Relaxed surfaces of ZrP (Fm-3m)

Miller indices refer to the conventional cell with roughly a = 5.3 Å. A slab's termination, or an adsorbate's site, needn't be the most stable one. Unless it was free, the lattice is the bulk crystal's, which may come from another functional.

A (100) slab (6 P and 6 Zr atoms), relaxed in r2SCAN:
12
Lattice="3.7417 0 0 0 3.7417 0 0 0 28.2288" pbc="T T F"
P 1.871 1.871 7.366
Zr 0 0 7.692
Zr 1.871 1.871 10.147
P 0 0 10.167
Zr 0 0 12.749
P 1.871 1.871 12.804
P 0 0 15.425
Zr 1.871 1.871 15.48
Zr 0 0 18.082
P 1.871 1.871 18.062
Zr 1.871 1.871 20.537
P 0 0 20.863
